Relaxed surfaces of HfMo6S14Br2I4Cl6 (C2/m)

Miller indices refer to the conventional cell with roughly a = 21.6 Å, b = 12.9 Å, c = 9.5 Å, beta = 139.3°. A slab's termination, or an adsorbate's site, needn't be the most stable one. Unless it was free, the lattice is the bulk crystal's, which may come from another functional.

A (42-3) slab (8 Br, 24 Cl, 4 Hf, 16 I, 24 Mo and 56 S atoms), relaxed in r2SCAN+rVV10 with the first 90 atoms held:
132
Lattice="9.6762 0 0 0.5751 32.3616 0 0 0 31.0848" pbc="T T F"
S 4.982 24.009 11.843
Cl 0.315 2.909 11.897
S 6.669 8.539 11.879
Mo 2.699 19 12.047
S 9.999 19.211 12.257
Cl 9.678 24.004 12.293
Mo 6.807 10.972 12.443
S 3.076 23.843 12.504
S 0.821 27.851 12.504
Cl 0.291 6.228 12.66
I 2.891 13.819 12.732
S 2.976 30.372 12.736
Cl 6.588 2.663 12.842
Hf 8.278 4.446 12.751
S 4.478 10.881 12.767
I 4.563 27.435 12.77
S 6.633 13.402 12.999
S 4.377 17.41 12.998
I 9.592 10.816 13.082
Mo 0.647 30.281 13.06
Cl 7.453 17.25 13.21
S 7.131 22.043 13.246
Mo 4.755 22.253 13.456
S 0.21 0.353 13.624
Cl 6.564 5.983 13.606
S 2.472 17.245 13.66
S 7.111 25.198 13.973
Br 3.805 0.541 14.13
Mo 4.734 24.886 14.06
Br 2.799 20.62 14.164
Mo 2.445 28.637 14.233
S 9.745 28.325 14.32
S 4.132 3.916 14.634
Cl 9.717 15.178 14.688
S 6.394 20.808 14.67
Mo 2.424 31.269 14.838
S 9.724 31.48 15.048
Cl 8.828 3.911 15.084
I 6.689 10.345 15.211
Mo 6.532 23.241 15.234
S 2.227 3.751 15.295
S 9.648 7.759 15.295
S 2.126 10.28 15.527
Hf 8.003 16.715 15.542
Cl 9.693 18.498 15.452
I 2.616 26.088 15.524
I 3.713 7.342 15.561
Cl 6.313 14.933 15.633
S 4.203 23.15 15.558
S 6.358 25.671 15.79
S 4.103 29.68 15.79
Mo 9.474 10.189 15.851
I 9.317 23.085 15.873
S 6.282 1.95 16.037
Cl 7.178 29.519 16.001
Mo 3.906 2.161 16.247
S 9.612 12.622 16.415
Cl 6.289 18.252 16.397
S 2.197 29.514 16.451
S 6.261 5.106 16.764
Mo 3.885 4.793 16.852
Br 3.531 12.81 16.921
Br 1.949 0.528 16.955
Mo 1.595 8.544 17.024
S 8.895 8.232 17.111
S 3.858 16.186 17.425
S 5.545 0.715 17.461
Cl 9.442 27.447 17.479
Mo 1.575 11.177 17.629
S 8.875 11.387 17.839
Cl 8.553 16.181 17.875
Mo 5.683 3.149 18.025
I 6.414 22.614 18.002
S 1.952 16.02 18.086
S 9.373 20.028 18.086
Cl 9.418 30.767 18.243
S 3.354 3.058 18.349
I 1.767 5.996 18.315
S 1.852 22.549 18.318
Hf 7.728 28.984 18.334
I 3.439 19.611 18.352
Cl 6.039 27.202 18.424
S 5.508 5.579 18.581
S 3.253 9.587 18.581
Mo 9.199 22.458 18.642
S 6.007 14.219 18.828
Mo 3.631 14.43 19.038
S 1.348 9.421 19.242
S 9.337 24.892 19.206
Cl 6.015 30.521 19.188
Cl 8.662 24.498 7.54
I 9.138 18.625 8.168
S 5.151 11.703 9.057
Cl 1.56 22.836 9.346
S 1.17 15.623 9.637
S 3.274 11.602 9.803
Hf 9.242 24.291 9.809
Cl 1.131 26.146 9.831
S 3.189 18.144 9.901
I 4.893 15.191 10.007
Cl 7.852 22.236 10.083
Mo 0.906 18.051 10.288
S 7.361 9.778 10.434
Cl 7.558 5.148 10.561
Br 3.426 8.138 10.607
Cl 7.398 25.715 10.605
Mo 4.998 9.982 10.707
I 9.046 30.789 10.819
S 1.07 20.495 10.855
S 7.378 12.922 11.181
Mo 5.001 12.632 11.278
Br 4.646 20.621 11.341
S 0.333 16.04 11.441
Mo 2.726 16.385 11.427
Mo 3.59 17.066 19.642
S 5.98 17.451 19.57
Br 1.664 12.805 19.742
Mo 1.328 20.803 19.808
S 8.627 20.511 19.907
I 6.928 2.589 20.287
S 5.254 13.023 20.29
Mo 1.331 23.455 20.374
Br 2.887 25.311 20.479
Cl 8.448 28.331 20.551
S 8.645 23.651 20.653
Mo 5.434 15.46 20.768
I 1.431 18.228 21.071
S 3.148 15.316 21.185
S 3.067 21.831 21.278
S 5.165 17.844 21.392
S 1.187 21.736 22.027
I 7.511 15.124 22.42
